Relaxed structures: Pnma CaTiO3(010) on I41/a SrWO4(001)

1 cell of CaTiO3(010) on 1 of SrWO4(001), with [100] along [100]; the film is strained by +0.8% and −0.7% in the plane and +0.1% along its normal. The learned potential PET-MAD placed the film on the substrate, for up to three pairs of terminations. DFT then relaxed up to 6 Å on each side of the interface, with the rest of the substrate held and the rest of the film rigid, and the same atoms of each slab alone.

The interface (10 Ca, 58 O, 7 Sr, 10 Ti and 7 W atoms), relaxed in r2SCAN+rVV10:
92
Lattice="5.4062 0 0 0 5.4062 0 0 0 51.84" pbc="T T F"
O 4.549 1.18 6.552
O 0.85 4.234 6.551
Sr 2.697 2.704 7.503
W 5.401 0.002 7.552
O 1.288 0.875 8.47
O 4.111 4.533 8.469
O 4.134 1.89 9.458
O 1.267 3.517 9.459
Sr 2.701 0 10.432
W 5.404 2.703 10.42
O 0.777 1.449 11.419
O 4.627 3.958 11.419
O 3.48 1.431 12.419
O 1.926 3.975 12.419
Sr 0 0 13.407
W 2.703 2.703 13.407
O 1.431 1.926 14.396
O 3.975 3.48 14.396
O 3.975 0.777 15.379
O 1.431 4.629 15.379
W 2.703 0 16.368
Sr 0 2.703 16.368
O 1.926 1.272 17.356
O 3.48 4.134 17.356
O 4.629 1.272 18.34
O 0.777 4.134 18.34
W 0 0 19.329
Sr 2.703 2.703 19.329
O 1.272 0.777 20.317
O 4.134 4.629 20.317
O 4.157 1.915 21.311
O 1.253 3.488 21.312
W 0.004 2.698 22.312
Sr 2.707 5.401 22.28
O 0.827 1.452 23.295
O 4.596 3.948 23.299
O 3.551 1.404 24.218
O 1.883 3.994 24.236
W 2.722 2.696 25.142
Sr 0.017 5.404 25.312
O 1.511 1.897 26.162
O 3.954 3.466 26.159
O 5.162 0.129 27.748
O 2.442 5.182 27.92
Ti 4.134 4.061 28.246
Ti 1.457 1.255 28.251
O 0.065 2.818 28.529
O 2.78 2.518 28.567
Ca 4.235 1.397 30.008
Ca 1.528 3.955 30
O 1.201 0.863 30.075
O 3.972 4.485 30.069
O 2.896 2.472 31.65
O 0.195 2.876 31.666
Ti 1.296 1.328 31.982
Ti 4.003 4.026 31.984
O 5.196 0.172 32.307
O 2.494 5.173 32.288
Ca 3.829 1.289 33.867
O 1.433 1.734 33.868
O 4.13 3.611 33.868
Ca 1.124 4.061 33.868
O 5.173 0.186 35.469
O 2.468 5.167 35.472
Ti 1.329 1.327 35.775
Ti 4.032 4.03 35.775
O 2.891 2.468 36.081
O 0.19 2.892 36.076
O 1.227 0.919 37.682
Ca 4.235 1.367 37.682
Ca 1.535 3.997 37.682
O 3.934 4.448 37.682
O 2.891 2.468 39.284
O 0.189 2.89 39.286
Ti 1.329 1.326 39.589
Ti 4.032 4.03 39.589
O 5.174 0.185 39.897
O 2.469 5.168 39.891
Ca 3.837 1.31 41.448
Ca 1.134 4.045 41.45
O 1.422 1.725 41.474
O 4.123 3.632 41.474
O 5.118 0.219 43.125
O 2.416 5.138 43.127
Ti 1.379 1.329 43.434
Ti 4.081 4.026 43.434
O 2.914 2.435 43.664
O 0.212 2.923 43.662
Ca 4.273 1.222 45.071
Ca 1.568 4.133 45.073
O 1.198 0.986 45.285
O 3.897 4.375 45.285

The strained slab of Pnma CaTiO3(010) alone (10 Ca, 30 O and 10 Ti atoms), relaxed in r2SCAN+rVV10:
50
Lattice="5.4062 0 0 0 5.4062 0 0 0 30.72" pbc="T T F"
O 5.212 0.116 6.673
O 2.509 5.208 6.675
Ti 1.422 1.214 7.024
Ti 4.125 4.112 7.024
O 2.747 2.542 7.193
O 0.044 2.782 7.193
Ca 4.197 1.395 8.682
Ca 1.493 3.931 8.681
O 1.27 0.874 8.829
O 3.974 4.451 8.829
O 2.924 2.458 10.408
O 0.221 2.868 10.409
Ti 1.274 1.327 10.746
Ti 3.975 4.003 10.747
O 5.221 0.162 11.059
O 2.518 5.163 11.058
Ca 3.839 1.279 12.621
O 1.443 1.724 12.622
O 4.14 3.602 12.622
Ca 1.134 4.051 12.622
O 5.183 0.176 14.222
O 2.478 5.157 14.226
Ti 1.339 1.317 14.528
Ti 4.043 4.021 14.529
O 2.901 2.458 14.835
O 0.2 2.882 14.83
O 1.238 0.909 16.435
Ca 4.245 1.357 16.436
Ca 1.545 3.987 16.435
O 3.944 4.438 16.436
O 2.901 2.458 18.037
O 0.199 2.88 18.04
Ti 1.339 1.316 18.343
Ti 4.042 4.02 18.343
O 2.479 5.158 18.645
O 5.184 0.176 18.65
Ca 3.848 1.3 20.202
O 1.432 1.715 20.228
O 4.133 3.622 20.228
Ca 1.144 4.036 20.203
O 5.128 0.209 21.878
O 2.426 5.128 21.88
Ti 1.389 1.32 22.187
Ti 4.091 4.016 22.188
O 2.925 2.425 22.418
O 0.222 2.914 22.416
Ca 4.283 1.212 23.824
Ca 1.578 4.123 23.827
O 1.208 0.976 24.039
O 3.907 4.365 24.038

The interface (10 Ca, 58 O, 7 Sr, 10 Ti and 7 W atoms), relaxed in r2SCAN+rVV10:
92
Lattice="5.4062 0 0 0 5.4062 0 0 0 51.84" pbc="T T F"
O 4.549 1.18 6.536
O 0.85 4.234 6.534
W 5.401 0.002 7.535
Sr 2.697 2.704 7.486
O 1.288 0.875 8.454
O 4.111 4.533 8.452
O 4.134 1.89 9.441
O 1.267 3.517 9.442
Sr 2.701 0 10.415
W 5.404 2.703 10.403
O 0.777 1.449 11.402
O 4.627 3.958 11.403
O 3.48 1.431 12.402
O 1.926 3.975 12.402
Sr 0 0 13.391
W 2.703 2.703 13.391
O 1.431 1.926 14.379
O 3.975 3.48 14.379
O 3.975 0.777 15.363
O 1.431 4.629 15.363
W 2.703 0 16.351
Sr 0 2.703 16.351
O 1.926 1.272 17.34
O 3.48 4.134 17.34
O 4.629 1.272 18.323
O 0.777 4.134 18.323
W 0 0 19.312
Sr 2.703 2.703 19.312
O 1.272 0.777 20.3
O 4.134 4.629 20.3
O 4.163 1.931 21.273
O 1.266 3.475 21.328
Sr 2.677 0.011 22.267
W 5.382 2.729 22.309
O 4.651 4.071 23.244
O 0.831 1.529 23.327
O 3.591 1.574 23.986
O 1.98 4.106 24.479
W 2.864 2.703 25.162
Sr 5.394 0.12 25.322
O 4.324 3.242 26.023
O 1.849 1.607 26.133
O 4.858 0.32 27.836
O 2.085 3.821 27.924
Ca 2.484 0.629 28.148
Ca 5.196 3.399 28.144
O 1.092 1.829 29.531
O 3.787 2.24 29.51
Ti 2.292 3.403 29.748
Ti 5 0.67 29.77
O 0.648 4.532 30.106
O 3.373 4.962 30.09
Ca 2.043 0.678 31.744
O 5.032 1.104 31.702
O 2.331 2.999 31.713
Ca 4.737 3.423 31.752
O 0.674 4.541 33.3
O 3.379 4.966 33.296
Ti 4.941 0.701 33.602
Ti 2.238 3.405 33.602
O 1.097 1.842 33.909
O 3.802 2.266 33.904
O 4.839 0.293 35.509
Ca 2.441 0.741 35.51
Ca 5.147 3.371 35.509
O 2.14 3.822 35.51
O 1.097 1.842 37.111
O 3.8 2.264 37.114
Ti 4.941 0.7 37.417
Ti 2.238 3.404 37.416
O 0.675 4.542 37.719
O 3.38 4.966 37.724
Ca 2.035 0.663 39.323
O 5.045 1.108 39.324
O 2.336 2.986 39.323
Ca 4.736 3.435 39.323
O 0.709 4.546 40.889
O 3.413 4.956 40.886
Ti 4.876 0.709 41.19
Ti 2.172 3.383 41.19
O 1.119 1.841 41.529
O 3.822 2.256 41.527
O 4.862 0.263 43.108
O 2.159 3.833 43.108
Ca 2.399 0.781 43.249
Ca 5.102 3.316 43.249
O 0.946 1.92 44.748
O 3.649 2.175 44.75
Ti 5.028 0.599 44.911
Ti 2.325 3.5 44.913
O 0.697 4.586 45.264
O 3.401 4.916 45.266

The strained slab of Pnma CaTiO3(010) alone (10 Ca, 30 O and 10 Ti atoms), relaxed in r2SCAN+rVV10:
50
Lattice="5.4062 0 0 0 5.4062 0 0 0 30.72" pbc="T T F"
O 4.78 0.367 6.675
O 2.077 3.774 6.674
Ca 2.456 0.615 6.888
Ca 5.16 3.524 6.888
O 1.101 1.821 8.294
O 3.804 2.32 8.295
Ti 4.964 0.72 8.53
Ti 2.261 3.416 8.529
O 0.591 4.528 8.841
O 3.294 5.02 8.842
Ca 2.006 0.697 10.518
O 5.004 1.12 10.481
O 2.298 3.02 10.48
Ca 4.708 3.443 10.518
O 0.644 4.559 12.074
O 3.349 4.984 12.07
Ti 4.911 0.719 12.376
Ti 2.208 3.422 12.376
O 1.067 1.86 12.682
O 3.772 2.284 12.677
O 4.809 0.311 14.283
Ca 2.411 0.759 14.283
Ca 5.117 3.389 14.283
O 2.11 3.84 14.283
O 1.067 1.86 15.885
O 3.771 2.282 15.887
Ti 4.911 0.718 16.19
Ti 2.208 3.422 16.19
O 0.645 4.56 16.493
O 3.35 4.984 16.498
Ca 2.005 0.681 18.096
O 5.015 1.126 18.097
O 2.306 3.003 18.097
Ca 4.706 3.453 18.097
O 0.679 4.564 19.662
O 3.383 4.974 19.66
Ti 4.846 0.727 19.963
Ti 2.142 3.401 19.964
O 1.089 1.859 20.302
O 3.792 2.274 20.3
O 4.832 0.28 21.881
O 2.129 3.851 21.882
Ca 2.369 0.799 22.022
Ca 5.072 3.334 22.023
O 0.916 1.938 23.522
O 3.619 2.193 23.523
Ti 4.998 0.617 23.685
Ti 2.295 3.518 23.686
O 0.667 4.604 24.037
O 3.371 4.934 24.039
